Relaxed structures: amorphous SiO2/HfO2 with an oxide layer of 75% Ce and 25% La

Each slab has the added oxide between SiO2 below and HfO2 above. Learned potentials melted, quenched and relaxed it. DFT then relaxed only its middle, for up to 12 steps.

A slab (Ce6Hf24La2O111Si24), relaxed in r2SCAN:
167
Lattice="10.5 0 0 0 10.5 0 0 0 30" pbc="T T F"
O 3.506 0.895 5.4
O 6.03 0.002 5.527
O 8.492 1.073 5.628
O 0.724 1.404 5.55
O 3.828 8.836 5.839
Si 4.524 10.298 6.063
Si 2.151 1.126 6.283
Si 9.848 1.529 6.407
O 1.508 7.546 6.4
Si 7.138 0.727 6.473
O 4.62 3.964 6.512
O 7.426 4.479 6.456
O 1.972 4.996 6.609
O 9.909 5.659 6.69
O 9.697 3.078 6.814
Si 2.565 8.672 6.883
O 6.497 2.115 7.043
O 1.912 10.171 7.005
Si 6.124 3.7 7.115
Si 0.924 6.165 7.074
O 2.488 2.455 7.179
Si 3.104 3.962 7.179
Si 8.919 4.444 7.162
O 4.598 0.019 7.701
O 9.974 0.565 7.72
O 7.571 10.186 7.656
O 3.237 8.404 8.357
Si 8.942 10.105 8.538
O 3.309 4.565 8.644
O 0.801 6.593 8.643
O 6.092 4.233 8.658
O 8.658 4.427 8.78
O 9.435 8.549 8.773
Si 4.135 9.627 8.986
Si 0.154 7.768 9.537
Si 4.716 4.45 9.604
O 5.498 9.529 9.838
O 3.029 10.484 9.844
O 8.72 10.429 10.123
O 8.917 2.395 10.206
O 1.092 8.879 10.184
Si 8.926 3.991 10.283
O 4.821 5.891 10.331
O 0.591 0.909 10.686
O 4.682 3.206 10.697
O 10.402 4.406 10.799
O 10.035 6.966 10.819
Si 1.751 10.231 10.826
Si 9.518 1.113 10.921
O 7.853 4.508 11.397
Si 5.339 9.678 11.472
Si 5.214 6.792 11.639
Si 0.178 5.712 11.731
O 6.821 7.087 11.684
O 4.501 8.292 11.717
O 4.629 0.614 11.817
Si 4.91 2.227 12.016
Ce 8.455 8.455 12.078
O 1.661 5.776 12.21
O 6.715 9.723 12.28
O 8.967 1.017 12.442
O 2.109 10.188 12.367
O 6.487 2.245 12.456
O 9.56 5.694 12.942
Si 8.191 4.779 12.988
O 4.769 6.06 12.98
O 10.246 8.822 13.076
O 3.89 2.626 13.203
Si 7.81 1.826 13.287
O 8.51 3.276 13.651
La 3.001 4.827 13.826
O 7.21 5.376 14.092
O 8.134 8.033 14.182
La 2.946 0.427 14.256
O 7.481 0.976 14.608
O 4.315 8.902 14.598
Ce 6.138 7.508 14.802
O 1.533 6.692 15.086
Ce 10.24 8.279 15.101
O 4.179 6.089 15.422
O 1.698 9.308 15.506
Hf 3.054 7.873 15.807
O 1.302 1.516 15.857
O 9.689 5.415 15.921
Si 7.697 0.269 16.087
Ce 7.991 4.269 16.137
O 9.383 0.091 16.23
O 2.267 4.246 16.225
O 6.977 9.332 16.219
O 9.447 2.684 16.39
O 5.751 3.796 16.423
Si 10.375 1.401 16.644
O 6.762 6.251 16.652
Hf 0.942 5.651 16.822
O 4.833 7.814 16.937
O 7.107 1.333 17.148
Hf 4.956 5.51 17.175
O 10.137 7.597 17.179
O 4.119 1.569 17.439
O 2.401 7.017 17.61
Ce 2.339 2.623 17.816
Hf 5.797 2.485 18.07
O 0.4 1.409 18.208
O 7.355 3.966 18.528
O 0.942 4.492 18.498
Ce 6.109 8.341 18.511
O 4.228 4.005 18.579
O 7.945 9.618 18.754
O 3.998 9.255 18.926
O 0.753 9.438 18.89
Hf 9.51 8.247 18.998
O 5.268 6.331 19.129
Hf 2.262 8.121 19.349
O 7.996 6.905 19.409
O 5.901 1.328 19.822
O 0.39 7.042 19.808
O 2.512 1.319 19.893
Hf 7.702 5.064 20.137
Hf 0.607 0.462 20.203
Hf 4.159 0.169 20.33
Hf 7.758 0.299 20.396
O 9.346 1.428 20.38
Hf 4.175 5.086 20.356
Hf 0.879 5.209 20.368
O 2.726 6.494 20.402
O 2.484 4.002 20.836
O 9.501 4.437 20.751
O 5.987 9.419 20.77
O 9.456 9.399 20.817
O 5.978 4.258 20.875
O 2.453 9.447 20.91
O 0.732 0.105 22.469
O 4.227 0.102 22.473
O 7.731 0.103 22.475
O 0.733 5.353 22.466
O 4.218 5.354 22.466
O 7.723 5.353 22.462
O 0.733 2.827 22.668
O 4.23 2.826 22.666
O 7.734 2.828 22.663
O 0.727 8.079 22.661
O 4.226 8.078 22.667
O 7.728 8.077 22.658
Hf 5.98 3.943 22.948
Hf 2.481 3.944 22.954
Hf 9.484 3.942 22.95
Hf 2.476 9.195 22.954
Hf 5.978 9.195 22.957
Hf 9.479 9.195 22.953
Hf 7.725 6.607 24.046
Hf 0.733 1.356 24.057
Hf 4.232 1.358 24.057
Hf 7.733 1.36 24.057
Hf 0.726 6.609 24.051
Hf 4.224 6.605 24.051
O 2.479 0.064 24.429
O 5.981 0.065 24.43
O 9.486 0.064 24.427
O 2.477 5.315 24.428
O 5.973 5.314 24.416
O 9.477 5.317 24.417
O 2.483 2.507 24.484
O 5.984 2.507 24.477
O 9.482 2.508 24.484
O 2.473 7.757 24.481
O 5.978 7.755 24.479
O 9.474 7.757 24.478

A slab (Ce6Hf24La2O111Si24), relaxed in r2SCAN:
167
Lattice="10.5 0 0 0 10.5 0 0 0 29" pbc="T T F"
O 4.682 3.587 5.081
O 3.889 1.062 5.165
O 7.399 4.626 5.193
O 5.248 6.187 5.159
O 4.439 8.883 5.255
O 2.062 2.992 5.518
O 0.279 1.008 5.598
Si 5.783 4.693 5.576
Si 3.622 2.554 5.804
O 9.86 3.636 5.769
O 9.553 6.292 5.927
O 8.658 9.953 5.854
Si 5.192 7.603 5.953
Si 4.602 10.347 5.962
O 6.201 0.14 6.13
Si 0.587 2.57 6.09
Si 8.778 4.847 6.093
O 6.732 8.081 6.23
O 0.325 8.695 6.365
Si 10.162 10.208 6.395
Si 7.301 9.563 6.633
Si 10.303 7.266 7.019
O 5.727 4.439 7.169
O 4.367 7.405 7.323
O 3.867 2.398 7.424
O 4.069 10.345 7.508
O 8.222 4.952 7.64
O 1.017 6.368 7.635
O 0.714 2.523 7.705
O 10.142 0.188 7.949
O 7.586 9.566 8.235
Si 6.739 4.906 8.326
O 9.318 7.638 8.263
Si 4.22 1.172 8.45
Si 10.347 1.604 8.716
Si 4.479 6.776 8.797
O 8.972 2.368 8.995
O 3.154 5.975 9.034
O 5.927 6.093 9.002
O 5.676 1.232 9.074
Si 1.554 6.144 9.189
Si 8.433 8.601 9.23
O 3.144 1.12 9.643
O 6.98 3.879 9.582
O 4.625 8.031 9.816
O 0.929 7.33 10.088
O 0.6 1.514 10.159
Si 8.089 2.893 10.241
O 1.431 4.868 10.215
O 7.336 7.949 10.233
O 9.543 9.283 10.183
O 1.667 9.665 10.472
Si 1.969 0.729 10.67
Si 5.885 0.979 10.66
Si 5.86 8.346 10.817
Si 0.428 8.699 10.803
O 7.414 1.511 10.866
O 5.847 9.933 11.089
O 4.984 1.89 11.587
O 8.816 3.408 11.581
Si 2.1 5.002 11.735
O 3.228 6.163 12.094
O 2.107 1.076 12.222
O 5.547 7.532 12.174
O 2.604 3.592 12.27
O 0.154 8.546 12.387
O 0.788 5.343 12.636
La 0.3 2.733 12.844
Si 4.346 6.947 13.082
Ce 7.22 2.229 13.268
O 9.088 1.12 13.512
Ce 3.889 2.118 13.529
O 5.664 3.7 13.486
Ce 1.228 7.198 13.765
O 3.387 8.042 13.824
O 5.656 1.051 13.925
O 5.011 6.188 14.349
O 7.597 8.826 14.673
Ce 9.463 9.68 14.652
O 1.758 2.248 14.764
O 9.869 6.986 14.906
O 1.089 9.506 15
O 7.712 5.616 15.11
O 2.201 5.844 15.125
O 10.305 4.301 15.268
Hf 5.822 4.514 15.315
O 7.36 3.075 15.432
O 3.938 3.693 15.516
Si 9.308 5.56 15.528
O 3.825 0.52 15.945
Hf 1.956 4.019 15.941
O 10.004 0.97 16.043
Hf 1.653 0.642 16.13
La 3.657 7.429 16.226
Ce 7.325 7.625 16.398
O 6.678 0.766 16.458
Si 5.192 0.252 16.795
Hf 8.346 1.857 16.763
O 5.507 6 16.946
O 9.112 5.913 17.127
O 8.835 8.982 17.056
O 5.335 9.097 17.095
O 1.712 7.44 17.435
O 1.702 2.179 17.591
O 1.989 4.812 17.706
O 1.798 9.993 17.771
O 8.599 3.376 18.106
O 5.313 3.701 18.237
O 4.973 0.659 18.395
O 8.704 0.744 18.517
O 7.345 7.426 18.648
Hf 5.246 5.578 18.949
O 4.208 7.415 18.932
Hf 8.827 5.809 19.054
Hf 8.747 9.209 19.078
Hf 1.712 0.752 19.293
Hf 1.746 3.718 19.313
Ce 1.613 7.922 19.267
Hf 5.117 9.178 19.29
O 9.912 7.472 19.355
Hf 5.115 2.364 19.608
Hf 8.804 2.33 19.749
O 0.34 2.16 19.797
O 3.096 2.16 19.818
O 10.468 4.832 19.872
O 3.502 4.875 19.915
O 7.012 5.139 19.893
O 6.938 9.739 19.911
O 0.124 9.933 19.893
O 3.318 9.888 19.949
O 6.918 1.991 20.185
O 1.707 3.503 21.542
O 5.206 3.503 21.542
O 8.701 3.505 21.545
O 1.716 8.754 21.538
O 5.218 8.753 21.543
O 8.712 8.755 21.539
O 1.709 0.783 21.732
O 5.21 0.781 21.739
O 8.709 0.785 21.736
O 1.71 6.032 21.736
O 5.213 6.032 21.738
O 8.711 6.033 21.737
Hf 3.46 4.919 22.023
Hf 6.96 4.918 22.026
Hf 10.459 4.919 22.025
Hf 3.459 10.169 22.022
Hf 6.96 10.168 22.025
Hf 10.459 10.17 22.018
Hf 1.707 2.254 23.125
Hf 5.207 2.256 23.128
Hf 8.707 2.255 23.129
Hf 1.713 7.507 23.124
Hf 5.215 7.506 23.129
Hf 8.713 7.506 23.126
O 3.454 1.111 23.548
O 10.459 1.107 23.549
O 3.455 3.554 23.5
O 6.95 3.551 23.503
O 10.452 3.55 23.499
O 3.462 6.362 23.548
O 3.464 8.805 23.5
O 6.966 8.802 23.501
O 10.463 8.802 23.491
O 6.958 1.108 23.553
O 6.964 6.358 23.554
O 10.464 6.36 23.552

A slab (Ce6Hf24La2O111Si24), relaxed in r2SCAN:
167
Lattice="10.5 0 0 0 10.5 0 0 0 30" pbc="T T F"
O 6.951 3.549 5.492
O 6.337 0.711 5.562
O 8.089 6.135 5.818
O 4.456 2.57 5.863
O 9.718 8.455 5.875
Si 6.037 2.273 6.004
O 7.079 8.586 6.044
O 1.895 8.942 6.026
O 0.237 0.528 6.169
Si 8.378 7.651 6.41
O 2.039 2.406 6.499
Si 7.242 4.876 6.464
Si 0.393 9.435 6.468
O 4.548 9.423 6.534
Si 6.135 9.835 6.483
O 3.613 6.975 6.554
O 5.799 5.492 6.858
Si 3.227 8.515 6.881
O 9.952 2.892 6.99
Si 0.662 1.818 7.075
Si 3.451 2.865 7.118
O 3.433 4.455 7.4
Si 4.321 5.8 7.424
O 6.229 2.314 7.601
O 8.01 4.345 7.809
O 8.595 7.397 7.997
O 6.647 10.227 7.981
O 0.296 9.447 8.081
Si 8.977 3.139 8.273
O 3.767 2.085 8.536
O 2.76 8.645 8.455
Si 6.831 1.205 8.602
O 0.946 1.65 8.686
O 8.358 1.677 8.704
O 4.397 6.359 8.921
Si 1.286 8.733 9.143
O 0.512 7.299 9.319
Si 9.37 7.277 9.406
Si 2.423 1.977 9.571
O 9.675 3.59 9.638
O 6.033 1.212 9.982
O 8.877 5.948 10.173
O 1.929 3.267 10.447
O 8.935 8.454 10.406
Si 4.43 6.42 10.535
O 1.341 9.646 10.464
O 3.339 1.192 10.748
Si 9.098 4.516 10.819
O 5.496 5.248 10.944
O 4.908 7.936 10.961
Si 4.942 1.314 11.152
O 3.028 6.159 11.298
O 7.743 3.933 11.51
O 5.384 2.723 11.887
Si 1.134 3.367 11.873
O 10.344 4.466 11.889
Si 6.167 4.187 11.96
Si 9.058 8.312 12.035
O 5.223 10.451 12.059
O 0.443 1.946 12.262
Si 4.626 8.874 12.265
O 0.117 7.964 12.511
O 8.851 9.836 12.53
Ce 0.824 10.205 12.478
O 8.012 7.253 12.608
O 3.077 8.956 12.729
O 1.931 3.945 13.142
Ce 1.939 6.366 13.136
O 6.209 4.919 13.419
O 5.543 8.276 13.492
La 7.087 0.127 14.072
Hf 6.861 6.779 14.144
O 1.848 0.299 14.277
La 9.697 2.916 14.409
O 4.759 2.864 14.512
O 3.186 6.942 14.47
O 9.636 0.607 14.592
O 8.623 5.586 14.738
O 7.486 2.384 14.771
O 4.858 0.054 14.971
O 7.59 8.526 15.273
Ce 3.416 9.189 15.252
Ce 2.994 2.335 15.424
Ce 6.116 3.775 15.749
O 2.797 4.49 15.752
O 1.172 8.682 15.773
Hf 0.503 0.151 15.932
O 0.783 2.22 15.924
O 5.993 6.109 15.911
Si 9.389 5.598 16.149
O 0.543 5.688 16.067
O 2.577 0.359 16.706
Si 8.283 8.515 16.732
O 9.048 4.177 16.822
Si 2.017 5.304 16.866
O 9.082 7.053 16.852
O 9.539 9.52 16.953
O 4.586 2.974 17.108
O 2.489 6.811 17.274
Hf 0.562 7.746 17.58
O 4.264 9.028 17.566
Ce 4.987 7.044 17.811
O 7.195 8.555 17.91
O 2.137 4.457 18.265
O 7.671 2.191 18.525
O 7.253 5.183 18.592
O 1.589 9.131 18.573
Hf 3.266 10.488 18.635
O 2.295 1.817 18.732
O 0.166 6.068 18.712
Hf 8.677 3.816 18.869
Hf 3.848 3.267 18.999
O 4.524 5.293 18.964
O 4.841 1.154 19.249
O 9.617 8.386 19.437
O 5.745 7.418 19.752
O 10.438 3.531 19.905
Hf 7.599 8.524 19.928
Hf 1.32 5.278 20.087
Hf 6.57 1.761 20.152
O 10.353 0.369 20.317
Hf 1.055 1.888 20.305
Hf 6.24 5.352 20.273
O 5.317 3.431 20.354
Hf 0.728 9.096 20.395
O 7.468 10.45 20.625
O 2.45 10.471 20.633
O 2.501 3.562 20.697
O 7.753 3.599 20.714
O 2.019 7.057 20.654
O 7.864 6.773 20.809
O 1.253 1.764 22.353
O 6.502 1.765 22.36
O 1.253 5.265 22.355
O 6.502 5.264 22.361
O 1.254 8.764 22.355
O 6.503 8.764 22.36
O 3.78 1.759 22.555
O 9.028 1.76 22.556
O 3.78 5.26 22.554
O 9.029 5.261 22.555
O 3.781 8.76 22.552
O 9.031 8.759 22.556
Hf 2.668 0.009 22.839
Hf 7.917 0.009 22.845
Hf 2.668 3.51 22.838
Hf 7.916 3.51 22.844
Hf 2.667 7.01 22.838
Hf 7.917 7.01 22.844
Hf 0.005 1.759 23.939
Hf 5.253 1.758 23.945
Hf 0.004 5.259 23.94
Hf 5.252 5.259 23.944
Hf 0.005 8.758 23.942
Hf 5.253 8.758 23.943
O 1.3 0.013 24.312
O 6.548 0.011 24.317
O 1.3 3.511 24.31
O 6.549 3.511 24.318
O 1.301 7.012 24.312
O 6.548 7.012 24.318
O 4.108 0.009 24.367
O 9.36 0.009 24.367
O 4.107 3.51 24.366
O 9.36 3.51 24.366
O 4.107 7.009 24.365
O 9.359 7.009 24.369

A slab (Ce6Hf24La2O111Si24), relaxed in r2SCAN:
167
Lattice="10.5 0 0 0 10.5 0 0 0 30" pbc="T T F"
O 7.549 8.555 5.433
O 9.002 6.321 5.614
O 10.416 8.448 5.569
O 5.518 10.246 5.777
O 6.22 2.295 5.964
Si 8.935 7.883 5.974
O 3.552 1.296 6.074
O 8.865 1.651 6.157
O 2.024 6.709 6.226
O 2.268 9.375 6.186
O 0.997 1.225 6.303
O 8.237 4.099 6.424
O 0.493 4.634 6.372
Si 5.123 1.172 6.455
Si 1.264 8.144 6.473
Si 6.49 9.203 6.512
Si 9.44 5.14 6.642
Si 2.34 0.419 6.708
Si 7.66 2.62 6.676
Si 10.136 1.412 7.128
Si 1.809 5.321 7.093
O 3.163 4.462 7.395
O 5.609 8.139 7.367
O 8.773 8.165 7.582
O 7.305 10.165 7.56
O 9.89 0.076 8.006
O 0.75 8.021 8.022
O 5.156 1.197 8.092
O 9.471 5.821 8.12
O 10.246 2.674 8.156
O 2.434 0.303 8.318
O 7.465 2.416 8.28
Si 8.641 9.618 8.284
O 1.423 5.681 8.646
O 5.323 3.706 8.793
Si 4.047 4.688 8.787
O 4.529 6.225 8.799
Si 0.167 6.698 8.819
Si 5.025 7.752 8.843
Si 6.013 2.256 8.989
O 3.753 8.69 9.259
Si 2.933 10.032 9.669
Si 10.235 2.696 9.799
O 8.409 9.3 9.848
O 6.142 7.921 9.973
O 3.222 4.566 10.137
O 9.419 3.959 10.262
O 1.288 2.703 10.418
O 10.48 6.931 10.384
O 9.747 1.306 10.501
O 5.876 1.991 10.567
O 3.832 0.465 10.657
O 1.744 9.555 10.662
Si 7.387 8.472 10.824
Si 2.289 3.761 11.173
Si 4.551 1.654 11.472
O 8.109 7.255 11.631
O 3.429 2.775 11.839
La 1.613 7.292 11.863
Ce 0.425 0.43 12.002
O 1.468 4.845 12.025
La 9.059 5.081 12.08
O 7.015 9.431 12.07
O 0.129 8.881 12.702
O 5.179 1.306 12.915
O 8.505 3.107 13.129
O 9.097 0.446 13.433
Ce 8.491 8.666 13.477
O 1.181 1.518 13.785
Si 8.556 1.85 14.075
O 10.034 5.98 14.117
Si 5.602 2.122 14.243
O 2.098 6.625 14.35
O 5.633 3.728 14.381
O 7.066 1.45 14.71
O 7.452 7.16 14.667
O 1.181 3.954 14.865
Si 0.913 5.58 14.871
Si 0.804 2.392 15.091
O 9.648 2.108 15.315
O 4.59 1.717 15.475
O 9.402 8.676 15.508
O 4.365 8.698 15.682
Hf 2.928 7.503 16.097
Ce 8.505 6.722 16.299
O 1.379 1.757 16.485
Ce 5.036 3.951 16.536
O 0.782 5.96 16.459
Ce 5.474 10.415 16.491
O 3.47 5.489 16.563
Ce 10.306 10.325 16.587
O 1.582 8.899 16.692
O 6.966 5.189 16.956
O 7.14 9.308 17.104
O 6.186 1.872 17.657
O 2.941 3.455 18.182
Hf 1.91 5.318 18.161
O 2.997 7.296 18.205
O 10.085 1.153 18.29
O 10.019 9.233 18.383
O 8.171 7.102 18.496
Hf 1.481 2.04 18.64
O 0.426 3.874 18.625
O 4.999 10.101 18.578
O 5.338 4.091 18.653
O 2.183 0.114 18.809
O 0.566 6.828 18.848
O 5.678 7.138 18.816
Hf 1.541 8.635 18.831
Hf 6.839 5.431 19.032
Hf 6.825 8.867 19.086
Si 6.787 1.904 19.172
O 7.796 3.179 19.383
O 7.612 0.505 19.473
Hf 9.559 0 20.035
O 2.99 5.399 19.985
Hf 4.061 3.666 20.14
Hf 3.87 0.055 20.179
Hf 9.636 3.782 20.21
Hf 4.188 7.106 20.166
Hf 9.563 7.104 20.16
O 2.957 1.963 20.276
O 8.353 5.428 20.34
O 5.593 1.933 20.364
O 2.964 8.737 20.362
O 8.325 8.802 20.414
O 0.116 1.888 20.571
O 0.361 8.911 20.641
O 5.497 5.391 20.702
O 5.484 8.897 20.694
O 0.257 5.359 20.773
O 4.353 0.13 22.294
O 9.603 0.128 22.285
O 4.348 3.633 22.296
O 9.6 3.636 22.286
O 4.349 7.13 22.295
O 9.6 7.129 22.285
O 1.63 0.125 22.484
O 6.878 0.127 22.486
O 1.628 3.625 22.487
O 6.875 3.629 22.491
O 1.628 7.125 22.489
O 6.877 7.128 22.491
Hf 0.518 1.874 22.769
Hf 5.765 1.877 22.779
Hf 0.514 5.375 22.772
Hf 5.763 5.379 22.781
Hf 0.517 8.874 22.77
Hf 5.766 8.878 22.779
Hf 3.1 0.124 23.877
Hf 8.354 0.126 23.871
Hf 3.098 3.624 23.88
Hf 8.352 3.628 23.873
Hf 3.1 7.124 23.88
Hf 8.354 7.126 23.874
O 9.648 1.88 24.239
O 9.646 5.38 24.247
O 9.648 8.876 24.242
O 1.953 1.873 24.301
O 4.396 1.878 24.251
O 7.208 1.877 24.3
O 1.952 5.372 24.302
O 4.393 5.379 24.254
O 7.206 5.377 24.304
O 1.953 8.876 24.301
O 4.395 8.877 24.25
O 7.207 8.879 24.302

A slab (Ce6Hf24La2O111Si24), relaxed in r2SCAN:
167
Lattice="10.5 0 0 0 10.5 0 0 0 29" pbc="T T F"
O 5.884 4.93 5.002
O 6.747 2.186 5.088
O 7.482 9.965 5.154
O 4.007 6.961 5.287
O 6.456 7.503 5.3
O 4.28 2.982 5.451
O 2.08 8.963 5.495
O 2.395 1.121 5.57
O 1.597 6.34 5.624
Si 5.82 3.424 5.658
O 1.711 3.65 5.654
Si 5.43 6.338 5.73
Si 7.099 0.85 5.955
Si 2.645 7.499 5.976
O 8.898 7.745 6.013
Si 7.484 8.54 5.966
Si 2.865 2.581 6.091
O 9.919 5.189 6.074
Si 1.023 4.974 6.265
Si 1.762 10.338 6.325
O 0.201 0.15 6.654
O 5.765 0.5 6.854
Si 9.241 6.435 6.903
O 8.332 1.097 6.975
O 6.34 3.605 7.199
O 5.428 6.012 7.345
O 7.07 8.876 7.514
O 7.943 5.783 7.594
O 2.886 7.628 7.581
O 3.097 2.569 7.691
Si 9.657 0.679 7.785
O 2.472 10.2 7.769
O 1.308 4.886 7.867
Si 6.574 5.019 7.982
O 10.321 6.966 8.024
Si 6.027 9.979 8.105
Si 3.154 8.936 8.503
O 10.076 2.051 8.579
O 4.735 9.194 8.633
O 9.608 9.99 8.87
Si 3.537 2.788 9.294
O 6.748 0.028 9.424
Si 1.344 4.868 9.457
O 5.164 2.78 9.563
O 6.47 4.956 9.567
O 2.782 4.149 9.781
Ce 10.305 8.16 9.784
Si 9.595 2.788 9.924
O 7.974 2.908 9.944
O 2.353 8.638 9.865
O 10.48 4.133 10.014
O 1.374 6.268 10.24
Si 6.468 3.489 10.286
O 3.062 1.758 10.502
O 8.161 8.317 10.544
Si 7.26 9.647 10.695
O 10.077 1.921 11.254
O 8.085 0.257 11.523
O 5.973 9.336 11.632
O 0 9.62 11.557
Ce 2.812 7.29 11.714
Si 9.644 0.463 11.826
O 6.328 3.745 11.851
Si 3.243 1.84 12.132
O 4.712 6.592 12.106
O 3.344 9.401 12.148
O 0.063 7.125 12.419
O 4.582 1.01 12.637
Si 4.831 9.87 12.608
O 3.333 3.367 12.749
O 1.956 1.227 12.912
Ce 6.319 5.473 13.143
O 9.728 4.601 13.246
O 1.761 5.413 13.209
O 9.655 0.506 13.443
Si 0.162 5.874 13.489
Ce 9.434 8.597 13.605
La 0.103 2.602 13.903
Si 2.878 4.411 13.929
O 7.857 7.32 13.943
O 2.63 7.791 13.988
O 4.946 9.27 14.112
O 4.191 5.268 14.367
Ce 2.458 10.022 14.383
O 6.713 4.319 14.755
O 10.195 6.58 14.904
O 0.488 9.352 15.011
O 1.917 3.76 15.074
Hf 4.17 7.52 15.214
O 6.028 6.667 15.602
O 1.501 1.201 15.696
O 9.208 1.751 15.703
O 4.111 3.24 16.155
Ce 8.183 6.726 16.236
O 3.418 9.078 16.224
Hf 5.389 4.694 16.332
Hf 10.238 0.163 16.398
O 8.766 9.12 16.48
O 3.65 6.161 16.629
Hf 2.403 2.729 16.887
O 7.622 4.798 17.203
Hf 8.635 2.855 17.28
O 0.06 3.279 17.426
O 6.354 2.747 17.474
O 1.028 0.155 17.946
O 7.039 7.698 17.928
O 6.026 0.149 18.014
O 3.834 1.554 18.123
O 8.97 0.852 18.183
O 1.683 7.52 18.185
O 2.192 4.166 18.29
Hf 7.744 9.582 18.311
Si 5.464 1.625 18.352
O 5.148 5.129 18.455
Hf 3.015 6.032 18.493
La 3.134 9.624 18.461
O 9.835 5.919 18.796
O 4.11 7.606 19.233
O 8.676 3.398 19.26
Hf 6.71 4.052 19.291
Hf 0.286 4.107 19.361
O 9.436 9.053 19.377
Hf 0.264 7.444 19.592
Hf 5.99 7.351 19.649
Hf 0.048 0.377 19.68
O 5.964 2.235 19.812
O 0.913 2.193 20.002
O 1.531 5.745 20.143
O 6.784 9.099 20.091
O 7.038 5.769 20.212
O 1.407 9.355 20.157
O 0.196 0.472 21.774
O 5.447 0.469 21.776
O 0.192 3.959 21.785
O 5.443 3.959 21.779
O 0.194 7.458 21.774
O 5.445 7.46 21.772
O 2.72 0.462 21.965
O 7.97 0.466 21.973
O 2.717 3.958 21.979
O 7.968 3.963 21.982
O 2.716 7.456 21.963
O 7.968 7.464 21.97
Hf 1.6 2.209 22.264
Hf 6.852 2.213 22.266
Hf 1.6 5.707 22.264
Hf 6.852 5.712 22.261
Hf 1.605 9.21 22.252
Hf 6.855 9.214 22.26
Hf 4.186 0.459 23.356
Hf 9.44 0.463 23.359
Hf 4.188 3.957 23.361
Hf 9.436 3.962 23.368
Hf 4.185 7.457 23.351
Hf 9.436 7.463 23.357
O 0.228 2.209 23.738
O 5.476 2.211 23.736
O 0.227 5.714 23.735
O 5.476 5.711 23.728
O 0.228 9.214 23.719
O 5.476 9.21 23.723
O 3.037 2.205 23.79
O 8.289 2.212 23.795
O 3.038 5.712 23.787
O 8.287 5.717 23.789
O 3.037 9.207 23.777
O 8.289 9.213 23.788
